Relaxed structures: ZnSe/AlAs0.5P0.5 on GaAs0.6P0.4(110)

Each layer is strained to the substrate's lattice, and an alloy is one quasirandom cell.

Bulk ZnSe, strained in its (110) plane (ZnSe), relaxed in r2SCAN+rVV10:
{"group": "Imm2", "cell": {"a": 3.935, "b": 4.041, "c": 5.565}, "sites": [["Se", "2b", 0, 0.5, 0.2473], ["Zn", "2a", 0, 0, 0.0027]]}

Bulk AlAs0.5P0.5, strained in its (110) plane (16 Al, 8 As and 8 P atoms), relaxed in r2SCAN+rVV10:
32
Lattice="7.8701 0 0 0 11.13 0 0 0 7.8634" pbc="T T T"
As 1.983 4.199 0.999
As 5.888 4.196 0.997
Al 7.868 5.614 1.032
Al 3.938 5.658 0.985
As 1.982 9.715 0.997
P 5.887 9.712 0.998
Al 3.983 11.126 1.031
Al 7.821 11.081 0.985
P 3.951 1.367 2.964
As 7.856 1.37 2.963
Al 2.016 2.737 2.951
Al 5.855 2.782 2.996
P 3.949 6.981 2.963
P 7.855 6.983 2.965
Al 1.97 8.303 2.996
Al 5.899 8.347 2.952
As 1.982 4.2 4.899
P 5.887 4.199 4.899
Al 3.982 5.613 4.912
Al 7.822 5.568 4.867
P 1.983 9.717 4.899
P 5.888 9.715 4.901
Al 7.868 11.036 4.912
Al 3.938 11.081 4.868
Al 5.9 2.828 6.832
Al 2.016 8.347 6.832
As 3.95 1.365 6.866
As 7.854 1.367 6.865
Al 1.969 2.782 6.879
P 3.951 6.979 6.865
As 7.856 6.981 6.866
Al 5.856 8.391 6.878

A superlattice of the two layers (32 Al, 16 As, 16 P, 32 Se and 32 Zn atoms), relaxed in r2SCAN:
128
Lattice="7.8701 0 0 0 11.13 0 0 0 31.8926" pbc="T T T"
Zn 3.939 0.028 0.941
Zn 7.866 0.02 0.946
Zn -0.001 5.598 0.929
Zn 3.936 5.655 0.863
Se 1.982 4.14 1.019
Se 5.888 4.14 0.995
Se 1.974 9.672 0.999
Se 5.896 9.67 1.007
Se 0.001 1.313 3.027
Se 3.934 1.309 3.029
Zn 1.971 2.731 3.035
Zn 5.899 2.728 3.014
Se 0.001 6.866 3.03
Se 3.934 6.863 3.008
Zn 1.969 8.28 3.026
Zn 5.901 8.274 3.032
Se 5.903 4.098 5.035
Zn 3.936 5.521 5.041
Se 1.967 9.665 5.035
Se 5.903 9.663 5.041
Zn 7.869 11.089 5.048
Se 1.968 4.101 5.051
Zn -0.001 5.521 5.054
Zn 3.936 11.086 5.051
Se -0.001 1.32 7.072
Se 3.936 1.319 7.074
Zn 1.968 2.741 7.076
Zn 5.902 2.743 7.065
Se -0.001 6.888 7.074
Se 3.936 6.886 7.065
Zn 1.968 8.309 7.064
Zn 5.902 8.311 7.075
Se 1.968 4.105 9.095
Se 5.902 4.103 9.089
Zn 3.936 5.528 9.091
Zn 7.869 5.526 9.096
Se 1.968 9.666 9.088
Se 5.902 9.665 9.102
Zn 0 11.088 9.093
Zn 3.935 11.09 9.097
Se 0.001 1.319 11.118
Se 3.934 1.317 11.126
Zn 1.968 2.743 11.117
Zn 5.902 2.74 11.112
Se 0 6.88 11.128
Se 3.935 6.878 11.126
Zn 1.968 8.3 11.109
Zn 5.902 8.302 11.129
Se 1.966 4.091 13.143
Se 5.904 4.086 13.139
Zn 3.939 5.504 13.145
Zn 7.867 5.51 13.149
Se 1.967 9.651 13.132
Zn 3.937 11.063 13.137
Zn 7.869 11.065 13.124
Se 5.903 9.649 13.157
Se 7.864 1.325 15.148
Se 3.942 1.325 15.166
Zn 1.969 2.809 15.232
Zn 5.902 2.816 15.236
Se 3.95 6.92 15.162
Se 7.855 6.921 15.168
Zn 1.971 8.376 15.227
Zn 5.898 8.43 15.295
Al 3.976 0.008 17.222
As 1.975 4.227 17.159
As 5.897 4.223 17.178
Al 3.938 5.63 17.234
Al 7.869 5.618 17.232
As 1.976 9.765 17.175
P 5.894 9.774 17.186
Al 7.829 11.104 17.178
P 3.951 1.426 19.118
As 7.857 1.43 19.122
Al 2.014 2.795 19.119
P 3.95 7.043 19.137
P 7.855 7.043 19.119
Al 5.901 8.412 19.127
Al 5.858 2.84 19.177
Al 1.969 8.366 19.168
Al 3.937 0.007 21.026
Al 7.822 5.624 21.026
As 1.981 4.256 21.07
P 5.886 4.256 21.078
Al 3.98 5.67 21.084
P 1.983 9.77 21.076
P 5.888 9.77 21.077
Al 7.869 11.089 21.071
As 3.949 1.422 23.024
As 7.855 1.422 23.025
Al 1.968 2.838 23.049
Al 5.9 2.882 23.006
P 3.95 7.035 23.034
As 7.857 7.034 23.025
Al 2.015 8.402 23.007
Al 5.857 8.444 23.048
Al 7.821 0.008 25.011
As 5.888 4.25 25.035
As 1.982 4.251 25.035
Al 3.938 5.71 25.011
As 1.98 9.773 25.032
P 5.887 9.77 25.025
Al 3.982 0.051 25.051
Al 7.868 5.667 25.053
P 3.952 1.42 26.983
As 7.855 1.422 26.991
Al 2.016 2.787 26.988
Al 5.855 2.836 27.034
P 3.949 7.039 26.98
P 7.855 7.04 26.98
Al 1.969 8.361 27.03
Al 5.9 8.405 26.976
Al 3.936 0.014 28.892
As 1.981 4.259 28.936
P 5.886 4.258 28.938
Al 7.825 5.626 28.88
Al 3.978 5.672 28.924
P 1.982 9.776 28.941
P 5.889 9.776 28.925
Al -0.001 11.1 28.949
Al 5.901 2.834 30.83
Al 2.009 8.358 30.831
Al 5.863 8.369 30.831
As 3.944 1.415 30.883
As 7.86 1.418 30.902
Al 1.969 2.799 30.88
P 3.942 7.017 30.871
As 7.864 7.006 30.882
